Relaxed crystal structures

Rb2AgAuBr6 (C2/m), relaxed in r2SCAN+rVV10:
{"group": "I2/m", "cell": {"a": 7.71, "b": 7.341, "c": 11.341, "beta": 95.7}, "sites": [["Rb", "4i", 0.4974, 0, 0.2624], ["Ag", "2c", 0, 0, 0.5], ["Au", "2a", 0, 0, 0], ["Br", "8j", 0.2292, 0.2383, 0.0315], ["Br", "4i", 0.9455, 0, 0.2763]]}

Rb2AgPdI5 (P4/mmm), relaxed in r2SCAN+rVV10:
{"group": "P4/mmm", "cell": {"a": 8.146, "c": 5.383}, "sites": [["Rb", "2e", 0, 0.5, 0.5], ["Ag", "1a", 0, 0, 0], ["Pd", "1c", 0.5, 0.5, 0], ["I", "1b", 0, 0, 0.5], ["I", "4j", 0.2714, 0.2714, 0]]}

RbAg2CuTe2 (C2/m), relaxed in r2SCAN+rVV10:
{"group": "C2/m", "cell": {"a": 16.8, "b": 4.484, "c": 9.101, "beta": 111.09}, "sites": [["Rb", "4i", 0.3667, 0, 0.9699], ["Ag", "4i", 0.5662, 0, 0.4172], ["Ag", "4i", 0.0877, 0, 0.6286], ["Cu", "4i", 0.1954, 0, 0.4797], ["Te", "4i", 0.7121, 0, 0.6905], ["Te", "4i", 0.0301, 0, 0.2287]]}

RbAg3TeSe (C2/m), relaxed in r2SCAN+rVV10:
{"group": "C2/m", "cell": {"a": 16.795, "b": 4.521, "c": 9.084, "beta": 113.23}, "sites": [["Rb", "4i", 0.3539, 0, 0.946], ["Ag", "4i", 0.5659, 0, 0.4152], ["Ag", "4i", 0.0929, 0, 0.6261], ["Ag", "4i", 0.193, 0, 0.4366], ["Se", "4i", 0.6996, 0, 0.7048], ["Te", "4i", 0.018, 0, 0.2184]]}

RbAg3TeSe (C2/m), relaxed in r2SCAN+rVV10:
{"group": "C2/m", "cell": {"a": 17.037, "b": 4.425, "c": 8.993, "beta": 113.16}, "sites": [["Rb", "4i", 0.3754, 0, 0.9573], ["Ag", "4i", 0.5562, 0, 0.4048], ["Ag", "4i", 0.0837, 0, 0.6401], ["Ag", "4i", 0.1888, 0, 0.4581], ["Te", "4i", 0.7017, 0, 0.707], ["Se", "4i", 0.0239, 0, 0.2207]]}
